Relaxed structures from a DFT study of Ge on S's site in free-standing monolayer 1T-SnS2

They can include metastable forms and reference structures, such as a clean host or a free molecule. Learned potentials proposed many of the starting structures, and made any amorphous part.

A slab (GeS71Sn36, charge +1, net moment 1 μB), relaxed in HSE06:
108
Lattice="21.9573 0 0 -10.9787 19.0156 0 0 0 19" pbc="T T F"
S 3.837 4.3 7.461
S 18.199 4.333 7.476
S 20.043 0.997 7.56
S 1.864 1.052 7.635
S 0.027 4.106 7.577
S -1.832 7.392 7.605
S 1.842 7.373 7.605
S 5.536 7.427 7.637
S 5.495 1.041 7.686
S 16.469 0.989 7.743
S 9.156 1.055 7.699
S 12.8 1.06 7.727
S 7.374 4.23 7.658
S 10.988 4.231 7.721
S 14.58 4.238 7.72
S 9.176 7.412 7.694
S 12.805 7.407 7.716
S 16.424 7.426 7.661
S -3.666 10.565 7.661
S 0.009 10.555 7.652
S 3.671 10.558 7.675
S 7.341 10.584 7.701
S 10.989 10.587 7.722
S 14.625 10.591 7.702
S -5.491 13.734 7.699
S -1.825 13.724 7.677
S 1.836 13.722 7.694
S 5.493 13.733 7.729
S 9.174 13.747 7.75
S -7.32 16.892 7.728
S -3.658 16.891 7.691
S -0.001 16.895 7.693
S 3.656 16.886 7.728
S 12.796 13.788 7.763
S 7.332 16.842 7.769
S 10.944 16.992 7.868
Sn 19.93 3.215 8.712
Sn 2.088 3.266 8.766
Sn -0.006 6.34 9.032
Sn 3.706 6.384 9.04
Sn 0.061 0.126 9.121
Sn 5.576 3.164 9.083
Sn 7.35 6.353 9.115
Sn 18.268 6.368 9.059
Sn -5.491 9.52 9.127
Sn -1.825 9.506 9.088
Sn 1.83 9.506 9.097
Sn 5.505 9.52 9.127
Sn -3.649 12.668 9.128
Sn 0.003 12.668 9.126
Sn -1.819 15.832 9.136
Sn -3.626 18.996 9.141
Sn 7.283 18.954 9.145
Sn 9.168 3.17 9.156
Sn 12.775 3.166 9.203
Sn 16.341 3.199 9.171
Sn 10.986 6.349 9.173
Sn 14.625 6.366 9.171
Sn 9.161 9.518 9.162
Sn 12.811 9.522 9.167
Sn -7.307 12.681 9.168
Sn 3.655 12.667 9.152
Sn 7.314 12.669 9.179
Sn 10.994 12.675 9.202
Sn -5.465 15.83 9.159
Sn 1.82 15.833 9.155
Sn 5.459 15.832 9.208
Sn 9.152 15.788 9.244
Sn -7.262 18.972 9.183
Sn -0.001 19.001 9.158
Sn 3.621 19.002 9.192
Sn -9.112 15.857 9.265
S -1.793 5.159 10.385
S 1.828 5.168 10.401
S 3.593 2.176 10.476
S 5.468 5.272 10.511
S -3.624 8.43 10.543
S 0.014 8.396 10.525
S 3.646 8.413 10.545
S 7.307 2.116 10.59
S 10.944 2.104 10.628
S 9.133 5.291 10.6
S 12.804 5.299 10.632
S 16.499 5.388 10.603
S 7.309 8.443 10.584
S 10.976 8.461 10.618
S 14.647 8.475 10.606
S -5.462 11.606 10.594
S -1.815 11.592 10.566
S 1.823 11.585 10.578
S 5.474 11.592 10.608
S 9.146 11.616 10.629
S 12.824 11.626 10.633
S -7.267 14.767 10.645
S -3.637 14.773 10.594
S -0.004 14.764 10.593
S 3.638 14.761 10.63
S -1.824 17.945 10.601
S 1.794 17.935 10.623
S -5.432 17.966 10.614
S 5.427 17.973 10.637
S 18.906 1.972 10.663
S 14.545 2.083 10.672
S 7.293 14.75 10.66
S 10.99 14.786 10.684
S -9.015 17.945 10.669
S 8.778 17.797 10.897
Ge 20.868 0.763 11.539

A slab (GeS71Sn36, charge +1, net moment 1 μB), relaxed in HSE06:
108
Lattice="21.9573 0 0 -10.9787 19.0156 0 0 0 19" pbc="T T F"
S 2.291 0.999 7.215
S 10.945 16.423 7.434
S -7.17 16.773 7.73
S 5.717 1.106 7.854
S 12.835 13.541 7.947
S 9.066 13.594 8.028
S -3.532 16.876 8.032
Sn -10.484 18.69 7.996
S 9.276 1.064 8.141
S 3.648 4.311 8.067
S 7.359 4.263 8.118
S -5.433 13.643 8.084
S 5.464 7.411 8.218
S 9.153 7.383 8.219
S 7.282 10.541 8.225
S 10.967 10.492 8.158
S 14.656 10.493 8.225
S -1.779 13.709 8.222
S 11.03 4.229 8.273
S 1.776 7.43 8.307
S 12.829 7.363 8.311
S -3.657 10.536 8.31
S -0.012 10.565 8.325
S 3.648 10.589 8.288
S 1.863 13.762 8.307
S 5.489 13.791 8.308
S 0.101 16.911 8.256
S 20.588 1.049 8.38
S 12.922 1.067 8.382
S -0.306 4.373 8.436
S 16.469 7.366 8.441
S 3.751 16.975 8.44
S 14.69 4.209 8.504
S -1.91 7.41 8.47
S 7.37 17.16 8.563
S 16.646 1.06 8.745
S 18.271 4.198 8.736
Sn 3.788 0 9.021
Sn -9.064 15.752 9.109
Sn 9.114 15.672 9.337
Sn 1.795 3.212 9.434
Sn 5.491 3.161 9.448
Sn -5.434 15.823 9.385
Sn 10.973 12.634 9.497
Sn -3.612 19.011 9.459
Sn 9.137 3.165 9.622
Sn 7.297 6.327 9.641
Sn -7.3 12.662 9.551
Sn -1.798 15.846 9.616
Sn 10.991 0.005 9.705
Sn 3.64 6.333 9.665
Sn 10.95 6.341 9.724
Sn 5.469 9.484 9.707
Sn 9.127 9.485 9.658
Sn 12.787 9.514 9.69
Sn 7.28 12.623 9.681
Sn -3.644 12.684 9.661
Sn 0.012 12.687 9.737
Sn 12.764 3.184 9.835
Sn -5.511 9.545 9.785
Sn -1.839 9.544 9.825
Sn 1.831 9.524 9.758
Sn 3.659 12.678 9.755
Sn 1.852 15.849 9.785
Sn 0.002 6.39 9.85
Sn 14.592 6.383 9.883
Sn 5.521 15.839 9.859
Sn 14.614 0.019 9.967
Sn -3.718 6.444 10.015
Sn 16.368 3.254 10.16
S -9.369 18.071 10.154
Sn -1.974 3.432 10.374
Sn 18.137 0.103 10.51
Ge -0.427 1.267 10.567
S 3.699 1.904 10.712
S 11.006 14.966 10.732
S -5.598 17.961 10.727
S -7.396 14.89 10.805
S 7.264 2.073 10.951
S 5.47 5.198 11.03
S 12.769 11.725 11.029
S -3.712 14.843 11.008
S -1.899 17.962 11.044
S 1.867 5.204 11.129
S 9.097 5.263 11.11
S 7.317 8.434 11.124
S 10.942 8.488 11.14
S -5.54 11.725 11.123
S 9.19 11.659 11.051
S 7.46 14.77 11.103
S 10.886 2.105 11.17
S 3.671 8.424 11.167
S 14.564 8.56 11.238
S 1.836 11.637 11.207
S 5.506 11.606 11.176
S -1.848 11.687 11.198
S -0.028 14.807 11.166
S 3.673 14.762 11.249
S 12.719 5.319 11.265
S 0.028 8.504 11.268
S -3.718 8.603 11.338
S 1.754 17.942 11.269
S 14.467 2.123 11.424
S 16.354 5.447 11.47
S 5.356 17.834 11.549
S 9.294 18.532 11.454
S -1.859 5.564 11.57
S 17.978 2.267 11.785

A slab (GeS71Sn36, charge +1, net moment 1 μB), relaxed in HSE06:
108
Lattice="21.9573 0 0 -10.9787 19.0156 0 0 0 19" pbc="T T F"
S 2.339 0.989 7.301
S 10.915 16.396 7.642
S -7.185 16.754 7.881
S 5.729 1.106 7.972
Sn -10.429 18.66 8.046
S 12.838 13.544 8.115
S -3.547 16.865 8.148
S 9.262 1.064 8.243
S 3.63 4.284 8.201
S 7.358 4.269 8.236
S -5.437 13.63 8.215
S 5.474 7.415 8.346
S 10.962 10.525 8.322
S -1.787 13.689 8.328
S 9.084 13.725 8.295
S 0.072 16.896 8.34
S 20.643 1.045 8.415
S 12.883 1.067 8.43
S 11.018 4.239 8.37
S 1.791 7.42 8.42
S 9.155 7.402 8.353
S 12.824 7.375 8.427
S -3.655 10.516 8.42
S -0.009 10.542 8.432
S 14.656 10.488 8.356
S 3.657 10.577 8.408
S 7.303 10.571 8.377
S 1.855 13.734 8.403
S 5.491 13.769 8.422
S -0.243 4.369 8.489
S 16.472 7.353 8.531
S 3.703 16.94 8.48
S 7.294 17.073 8.529
S 14.678 4.215 8.554
S -1.897 7.391 8.557
S 16.569 1.066 8.673
S 18.294 4.179 8.759
Sn -7.169 19.008 9.136
Sn -9.065 15.738 9.297
Sn -5.429 15.808 9.519
Sn 1.796 3.198 9.575
Sn 5.503 3.16 9.571
Sn -3.607 19.003 9.577
Sn 9.143 3.166 9.729
Sn -7.298 12.65 9.698
Sn 10.963 12.668 9.684
Sn -1.804 15.832 9.718
Sn 9.131 15.875 9.686
Sn 3.649 6.334 9.786
Sn 7.306 6.335 9.766
Sn 10.955 6.346 9.838
Sn 5.485 9.501 9.835
Sn 9.134 9.505 9.808
Sn 12.789 9.515 9.826
Sn -3.643 12.665 9.776
Sn 0.009 12.67 9.839
Sn 7.313 12.673 9.835
Sn 0.004 19.013 9.788
Sn 12.768 3.178 9.902
Sn 0.007 6.373 9.946
Sn -1.837 9.521 9.928
Sn 1.836 9.513 9.875
Sn 16.451 9.523 9.898
Sn 3.657 12.669 9.867
Sn 1.831 15.836 9.859
Sn 5.475 15.824 9.924
Sn 14.592 0.005 9.975
Sn 14.6 6.361 9.971
Sn 18.248 6.409 10.083
Sn 16.386 3.201 10.151
S -9.365 18.103 10.264
Sn 7.146 19.001 10.316
Sn -1.95 3.386 10.387
Ge -0.39 1.189 10.601
S 3.704 1.9 10.829
S -5.588 17.959 10.851
S -7.362 14.885 10.961
S 11.07 14.953 10.955
S 7.276 2.071 11.068
S -3.699 14.829 11.127
S -1.893 17.954 11.148
S 1.866 5.188 11.244
S 5.473 5.195 11.151
S 9.105 5.258 11.226
S -5.524 11.7 11.248
S 9.186 11.665 11.23
S 12.786 11.708 11.182
S 10.901 2.098 11.256
S 3.676 8.422 11.288
S 7.317 8.435 11.259
S 10.951 8.479 11.276
S 14.584 8.522 11.35
S 1.83 11.626 11.317
S 5.507 11.626 11.301
S -1.843 11.664 11.306
S -0.032 14.797 11.261
S 3.646 14.764 11.339
S 7.405 14.835 11.274
S 1.756 17.941 11.329
S 9.255 18.176 11.262
S 12.734 5.298 11.355
S 0.025 8.477 11.373
S -3.708 8.558 11.432
S 14.498 2.101 11.451
S 16.386 5.364 11.521
S 5.351 17.855 11.533
S -1.858 5.505 11.629
S 18.041 2.1 11.699

A slab (GeS71Sn36, net moment 2 μB), relaxed in HSE06:
108
Lattice="21.9573 0 0 -10.9787 19.0156 0 0 0 19" pbc="T T F"
S 18.252 4.243 7.938
S 0.007 4.275 7.896
S -1.845 7.413 7.933
S 1.845 7.415 7.929
S -3.668 10.573 7.947
S -0.002 10.578 7.931
S 3.666 10.575 7.938
S -1.835 13.743 7.95
S 1.83 13.743 7.946
S 20.118 1.012 8.042
S 5.478 1.051 8.029
S 9.144 1.058 7.987
S 12.809 1.059 7.985
S 16.47 1.051 8.014
S 3.688 4.234 7.97
S 7.317 4.219 7.99
S 10.979 4.224 7.982
S 14.636 4.22 7.987
S 5.502 7.398 7.955
S 9.152 7.393 7.972
S 12.807 7.393 7.974
S 16.456 7.399 7.959
S 7.327 10.568 7.961
S 10.98 10.571 7.982
S 14.631 10.568 7.969
S -5.496 13.742 7.976
S 5.493 13.74 7.966
S 9.158 13.747 8.011
S 12.799 13.751 8.018
S -7.333 16.905 8.045
S -3.669 16.908 7.984
S -0.002 16.91 7.963
S 3.663 16.907 7.977
S 7.328 16.896 8.027
S 1.83 1.025 8.086
S 10.977 16.949 8.142
Sn 20.071 3.216 9.291
Sn 10.977 -0.001 9.427
Sn 1.882 3.229 9.367
Sn 9.155 3.168 9.438
Sn 12.804 3.168 9.438
Sn 7.324 6.34 9.425
Sn 10.979 6.338 9.428
Sn 14.635 6.339 9.426
Sn -3.667 6.369 9.403
Sn 0.002 6.361 9.365
Sn 3.671 6.375 9.407
Sn -5.49 9.514 9.409
Sn -1.83 9.523 9.384
Sn 1.83 9.523 9.379
Sn 5.491 9.518 9.4
Sn 9.15 9.505 9.422
Sn 12.807 9.505 9.426
Sn -7.311 12.668 9.432
Sn -3.66 12.682 9.404
Sn -0.001 12.685 9.388
Sn 3.658 12.681 9.396
Sn 7.309 12.667 9.425
Sn -5.486 15.845 9.449
Sn -1.83 15.849 9.412
Sn 1.827 15.848 9.409
Sn 5.483 15.843 9.438
Sn -3.657 19.013 9.449
Sn 3.653 19.011 9.442
Sn 5.511 3.161 9.467
Sn 16.447 3.16 9.452
Sn 10.978 12.669 9.46
Sn -9.124 15.818 9.528
Sn 9.12 15.813 9.517
Sn -7.322 19.012 9.525
Sn 7.318 19.007 9.494
Sn 10.966 18.92 9.697
S -1.83 5.31 10.822
S 1.841 5.356 10.843
S -0.001 8.464 10.826
S 3.661 8.479 10.848
S -1.825 11.624 10.843
S 1.825 11.623 10.839
S 3.692 2.135 10.933
S 7.345 2.117 10.906
S 10.981 2.111 10.887
S 14.623 2.115 10.9
S 18.297 2.136 10.896
S 5.486 5.301 10.873
S 9.151 5.287 10.88
S 12.809 5.286 10.881
S 16.479 5.292 10.867
S 10.979 8.448 10.875
S -3.656 8.466 10.853
S 7.314 8.455 10.863
S 14.644 8.451 10.868
S -5.474 11.607 10.866
S 5.474 11.61 10.858
S 9.137 11.602 10.883
S 12.818 11.601 10.887
S -7.278 14.732 10.92
S 7.274 14.732 10.91
S 10.975 14.749 10.945
S -3.645 14.78 10.872
S -0.001 14.785 10.853
S 3.644 14.78 10.865
S -5.455 17.949 10.92
S -1.819 17.952 10.879
S 1.819 17.952 10.876
S 5.457 17.951 10.905
S -9.032 17.842 11.037
S 9.015 17.837 11.022
Ge 0.016 2.146 11.104

A slab (GeS71Sn36), relaxed in HSE06:
108
Lattice="21.9573 0 0 -10.9787 19.0156 0 0 0 19" pbc="T T F"
S 2.207 0.972 7.482
S 10.918 16.431 7.8
S 5.657 1.078 8.018
S -7.253 16.79 7.992
S 12.83 13.573 8.137
S -3.592 16.886 8.137
S 9.244 1.055 8.202
S 3.548 4.208 8.213
S 7.324 4.231 8.202
S -0.169 4.523 8.241
S -5.474 13.678 8.188
S -1.812 13.732 8.238
S 11.031 4.212 8.298
S 5.465 7.373 8.251
S 9.155 7.371 8.271
S 12.836 7.352 8.336
S 1.834 7.482 8.26
S 7.308 10.539 8.281
S 10.969 10.512 8.264
S 14.643 10.509 8.279
S -3.682 10.578 8.301
S -0.012 10.598 8.283
S 3.67 10.592 8.27
S 9.101 13.721 8.308
S 1.85 13.755 8.281
S 5.494 13.751 8.317
S 0.056 16.911 8.258
S 12.908 1.056 8.351
S 16.462 7.378 8.399
S -1.913 7.488 8.375
S 3.704 16.925 8.369
S 7.31 16.972 8.445
Sn -10.504 18.66 8.394
S 14.732 4.187 8.465
S 16.63 1.031 8.571
S 18.332 4.223 8.603
S 20.562 1.044 8.767
Sn 3.762 0.01 9.293
Sn 12.851 15.731 9.425
Sn -5.458 15.828 9.546
Sn 5.468 3.143 9.589
Sn 1.66 3.18 9.6
Sn -3.618 19.009 9.579
Sn 11.009 -0.001 9.72
Sn 9.155 3.152 9.676
Sn 3.619 6.319 9.698
Sn 7.298 6.311 9.69
Sn 10.971 6.317 9.749
Sn 0.019 6.484 9.734
Sn 5.473 9.477 9.72
Sn 9.136 9.472 9.727
Sn 12.798 9.483 9.748
Sn 1.846 9.558 9.723
Sn 10.961 12.634 9.68
Sn -3.658 12.697 9.695
Sn 0.01 12.701 9.712
Sn 3.665 12.68 9.74
Sn 14.643 12.652 9.672
Sn -1.81 15.852 9.656
Sn 12.828 3.156 9.816
Sn 16.445 9.542 9.786
Sn -1.844 9.577 9.774
Sn 7.297 12.63 9.758
Sn 1.843 15.85 9.753
Sn 5.485 15.817 9.831
Sn 9.078 15.82 9.834
Sn 14.635 6.323 9.863
Sn -3.702 6.459 9.923
Sn 3.689 19.004 9.873
Sn 16.506 3.134 10.046
Sn -1.763 3.606 10.114
Sn 7.316 18.922 10.195
S -9.344 18.092 10.51
Ge -0.295 1.559 10.912
S 3.714 1.948 10.907
S -5.553 17.953 10.918
S -7.346 14.85 11.01
S 11.08 14.809 11.034
S 7.308 2.08 11.053
S 5.456 5.219 11.099
S 1.795 5.283 11.147
S 12.801 11.632 11.145
S -3.682 14.827 11.09
S -1.862 17.957 11.103
S 10.947 2.095 11.183
S 9.117 5.248 11.151
S 3.656 8.431 11.164
S 7.303 8.41 11.162
S 10.959 8.435 11.191
S 0.032 8.548 11.205
S 14.61 8.484 11.246
S 1.832 11.647 11.184
S 5.473 11.571 11.191
S 9.163 11.588 11.175
S -5.518 11.694 11.177
S -1.837 11.687 11.187
S -0.02 14.804 11.162
S 3.635 14.754 11.229
S 1.79 17.941 11.231
S 12.769 5.276 11.26
S -3.708 8.601 11.291
S 7.295 14.681 11.255
S 14.577 2.088 11.352
S 16.453 5.343 11.384
S -1.836 5.673 11.447
S 5.388 17.849 11.403
S 9.14 17.759 11.351
S 18.23 2.042 11.518

A slab (GeS71Sn36), relaxed in HSE06:
108
Lattice="21.9573 0 0 -10.9787 19.0156 0 0 0 19" pbc="T T F"
S 1.845 0.942 7.647
S -0.066 4.553 7.731
S 10.976 16.632 7.718
S 20.083 0.958 7.824
S 3.74 4.288 7.933
S -7.322 16.895 7.932
S 7.284 16.851 7.944
S 5.486 1.078 7.973
S 9.148 1.053 7.986
S 12.813 1.053 7.999
S 16.458 1.074 8.002
S 7.326 4.232 8.002
S 11.003 4.224 8.012
S 5.485 7.398 8.047
S 9.165 7.387 8.024
S 7.313 10.534 8.039
S 10.989 10.523 8.02
S 14.657 10.531 8.045
S -5.495 13.726 8.015
S -1.84 13.736 8.031
S 1.821 13.727 8.03
S 5.478 13.7 8.018
S 9.126 13.65 7.973
S 12.83 13.65 7.958
S -3.665 16.91 7.989
S -0.01 16.9 8.002
S 3.639 16.894 7.988
S 14.695 4.221 8.076
S -1.86 7.448 8.091
S 1.844 7.444 8.099
S 12.84 7.374 8.053
S 16.502 7.364 8.106
S -3.662 10.576 8.067
S -0.004 10.58 8.072
S 3.656 10.568 8.064
S 18.424 4.169 8.25
Sn 1.647 3.186 8.709
Sn 10.902 18.757 8.885
Sn 12.813 15.787 9.327
Sn 3.648 0.017 9.357
Sn 7.321 0.001 9.438
Sn 10.985 -0.001 9.443
Sn 9.167 3.162 9.442
Sn 10.979 12.64 9.437
Sn -5.492 15.848 9.428
Sn 5.472 15.83 9.43
Sn 9.095 15.774 9.364
Sn 3.672 19.007 9.447
Sn 7.322 19.01 9.385
Sn 5.501 3.186 9.452
Sn 12.831 3.157 9.468
Sn 7.336 6.341 9.467
Sn 10.998 6.325 9.48
Sn 14.666 6.318 9.538
Sn -0.027 6.371 9.506
Sn 3.663 6.364 9.514
Sn -5.48 9.502 9.523
Sn -1.833 9.528 9.541
Sn 1.832 9.537 9.543
Sn 5.489 9.508 9.51
Sn 9.156 9.489 9.485
Sn 12.821 9.483 9.494
Sn 7.306 12.646 9.477
Sn -3.664 12.684 9.492
Sn -0.005 12.687 9.494
Sn 3.654 12.679 9.492
Sn 14.642 12.656 9.468
Sn 1.825 15.847 9.456
Sn -1.834 15.851 9.457
Sn 16.51 3.147 9.562
Sn -3.634 6.337 9.6
Sn -1.719 3.127 9.828
S -9.324 18.11 10.626
S 9.254 17.953 10.699
S 10.983 14.816 10.81
S 7.333 2.106 10.883
S 10.974 2.1 10.899
S 14.612 2.08 10.93
S 5.501 5.272 10.913
S 9.153 5.265 10.91
S 12.802 5.26 10.944
S 7.337 8.438 10.939
S 10.982 8.439 10.936
S 9.163 11.618 10.918
S 12.8 11.627 10.916
S -5.511 11.659 10.949
S -7.369 14.839 10.866
S -3.683 14.817 10.911
S -0.008 14.811 10.921
S 3.661 14.795 10.914
S 7.334 14.781 10.89
S 5.512 17.917 10.864
S -5.545 17.964 10.851
S -1.844 17.965 10.896
S 1.829 17.955 10.898
S 18.175 1.938 11.021
S 3.823 2.036 10.996
S 16.465 5.272 11.023
S -3.684 8.509 11.002
S 0.019 8.49 10.978
S 3.694 8.47 10.979
S 14.631 8.454 10.969
S 5.5 11.627 10.951
S -1.837 11.659 10.963
S 1.835 11.657 10.966
S 1.881 5.426 11.089
S -1.793 5.501 11.095
Ge 1.629 3.036 11.352

A slab (GeS71Sn36, charge -1, net moment 1 μB), relaxed in HSE06:
108
Lattice="21.9573 0 0 -10.9787 19.0156 0 0 0 19" pbc="T T F"
S -0.001 10.567 7.946
S 3.662 10.564 7.947
S -1.831 13.734 7.93
S 1.83 13.733 7.924
S 5.489 13.731 7.942
S -0.001 16.905 7.93
S 3.656 16.903 7.941
S 1.894 1.019 8.034
S 20.073 1.029 8.037
S 5.505 1.058 8.01
S 9.151 1.058 7.958
S 12.804 1.058 7.953
S 16.454 1.059 7.998
S 7.305 4.223 8.002
S 10.976 4.229 7.969
S 14.648 4.226 7.995
S -0.003 4.294 8.037
S -1.838 7.408 8.002
S 1.838 7.405 8.003
S 5.481 7.381 7.997
S 9.144 7.391 7.978
S 12.811 7.392 7.978
S 16.473 7.387 7.995
S -3.663 10.567 7.953
S 7.323 10.56 7.959
S 10.979 10.568 7.975
S 14.635 10.563 7.966
S -5.488 13.731 7.955
S 9.157 13.745 7.989
S 12.805 13.745 7.995
S -7.31 16.889 8.005
S -3.656 16.902 7.953
S 7.315 16.892 7.994
S 3.64 4.212 8.085
S 18.315 4.217 8.075
S 10.982 16.925 8.076
Sn 10.979 -0.001 9.393
Sn 9.154 3.164 9.423
Sn 12.802 3.164 9.419
Sn 7.315 6.337 9.446
Sn 10.978 6.339 9.425
Sn 14.64 6.337 9.444
Sn -5.489 9.517 9.418
Sn -1.83 9.515 9.414
Sn 1.83 9.514 9.411
Sn 5.487 9.515 9.412
Sn 9.149 9.507 9.42
Sn 12.807 9.508 9.424
Sn -7.312 12.674 9.418
Sn -3.658 12.678 9.392
Sn 0.001 12.678 9.376
Sn 3.659 12.678 9.381
Sn 7.312 12.675 9.407
Sn 10.978 12.68 9.44
Sn -5.483 15.843 9.418
Sn -1.828 15.845 9.38
Sn 1.83 15.846 9.374
Sn 5.485 15.844 9.404
Sn -3.654 19.012 9.421
Sn 3.655 19.013 9.411
Sn 3.662 -0.002 9.486
Sn 18.299 0.001 9.475
Sn 5.509 3.149 9.497
Sn 1.861 3.185 9.544
Sn 16.447 3.152 9.485
Sn 20.091 3.195 9.545
Sn 0 6.34 9.482
Sn -3.655 6.367 9.484
Sn 3.652 6.364 9.493
Sn -9.121 15.837 9.488
Sn 9.124 15.839 9.483
Sn 10.985 18.976 9.54
S -1.826 11.64 10.843
S 1.83 11.641 10.838
S 5.483 11.626 10.85
S -3.64 14.781 10.846
S 0.003 14.789 10.826
S 3.645 14.782 10.835
S -1.811 17.947 10.847
S 1.817 17.947 10.841
S 7.382 2.104 10.898
S 10.98 2.105 10.862
S 14.577 2.104 10.888
S 5.514 5.298 10.919
S 9.161 5.283 10.878
S 12.796 5.282 10.875
S 16.442 5.297 10.911
S -3.684 8.51 10.889
S 0 8.504 10.878
S 3.683 8.511 10.888
S 7.324 8.464 10.872
S 10.977 8.452 10.872
S 14.631 8.462 10.875
S -5.483 11.624 10.86
S 9.141 11.611 10.869
S 12.813 11.61 10.874
S -7.281 14.738 10.892
S 7.28 14.74 10.88
S 10.977 14.76 10.91
S -5.444 17.932 10.885
S 5.446 17.933 10.872
S 3.799 2.072 10.979
S 18.157 2.075 10.97
S -1.87 5.425 10.973
S 1.863 5.422 10.975
S -9.044 17.853 10.975
S 9.045 17.856 10.967
Ge -0.004 2.11 11.076

A slab (GeS71Sn36, charge -1, net moment 1 μB), relaxed in HSE06:
108
Lattice="21.9573 0 0 -10.9787 19.0156 0 0 0 19" pbc="T T F"
S 20.004 1.051 7.583
S 2.013 1.026 7.731
S 18.164 4.424 7.734
S 0.006 4.217 7.817
S -1.84 7.431 7.886
S 1.837 7.381 7.919
S 16.396 7.442 7.94
S 7.316 10.548 7.945
S -3.676 10.581 7.884
S 0.018 10.573 7.894
S 3.662 10.552 7.933
S 10.972 10.552 7.942
S 14.617 10.586 7.919
S -5.48 13.732 7.893
S -1.815 13.738 7.889
S 1.842 13.731 7.927
S 5.482 13.728 7.948
S 9.157 13.706 7.925
S 12.801 13.765 7.931
S 7.324 16.824 7.937
S -7.283 16.874 7.907
S -3.638 16.9 7.909
S 0.008 16.913 7.932
S 10.962 16.88 7.899
S 5.512 1.049 7.956
S 16.45 0.963 8
S 9.16 1.057 7.965
S 12.805 1.077 8.018
S 3.669 4.216 7.973
S 7.315 4.218 7.986
S 10.993 4.222 8.041
S 5.485 7.373 7.967
S 9.147 7.377 7.989
S 12.801 7.371 8.013
S 3.654 16.898 7.981
S 14.656 4.198 8.18
Sn 0.043 0.138 8.888
Sn 19.938 3.293 8.86
Sn -0.031 6.352 9.341
Sn -1.833 9.524 9.327
Sn -3.65 12.675 9.331
Sn 0.004 12.678 9.35
Sn 7.312 18.972 9.293
Sn 5.503 3.14 9.436
Sn 1.882 3.154 9.384
Sn 9.147 3.161 9.443
Sn 3.644 6.338 9.421
Sn 7.312 6.329 9.436
Sn 18.246 6.384 9.353
Sn -5.5 9.525 9.371
Sn 1.818 9.503 9.368
Sn 5.48 9.499 9.397
Sn 9.144 9.5 9.41
Sn 12.801 9.518 9.402
Sn -7.311 12.68 9.358
Sn 3.656 12.671 9.389
Sn 7.306 12.663 9.387
Sn 10.988 12.671 9.379
Sn -5.463 15.831 9.356
Sn -1.814 15.843 9.353
Sn 1.831 15.844 9.393
Sn 5.471 15.848 9.428
Sn 9.163 15.795 9.38
Sn -9.103 15.861 9.411
Sn -7.291 18.964 9.396
Sn -3.636 19 9.391
Sn 0.013 19.013 9.423
Sn 14.634 0.016 9.477
Sn 10.977 6.335 9.478
Sn 14.632 6.358 9.511
Sn 12.802 3.163 9.551
Sn 16.46 3.175 9.795
S -1.838 5.209 10.668
S 19.222 1.902 10.811
S 1.783 5.336 10.838
S -3.629 8.503 10.795
S -0.01 8.458 10.799
S 3.644 8.458 10.843
S -5.474 11.632 10.804
S -1.822 11.63 10.787
S 1.821 11.611 10.82
S 5.481 11.605 10.842
S 9.145 11.624 10.835
S 12.802 11.648 10.83
S 7.317 14.749 10.841
S -7.28 14.75 10.822
S -3.639 14.77 10.798
S -0.005 14.767 10.817
S 10.989 14.783 10.825
S -9.036 17.891 10.829
S -5.439 17.924 10.827
S -1.824 17.931 10.84
S 3.709 2.041 10.877
S 7.315 2.093 10.876
S 10.909 2.096 10.915
S 5.466 5.271 10.873
S 9.116 5.288 10.902
S 7.3 8.457 10.863
S 10.956 8.481 10.879
S 14.607 8.543 10.867
S 3.657 14.761 10.861
S 1.803 17.908 10.874
S 5.491 17.96 10.874
S 12.77 5.32 10.971
S 16.485 5.628 11.01
S 8.878 17.784 10.977
S 14.401 1.98 11.075
Ge 21.254 0.634 11.417
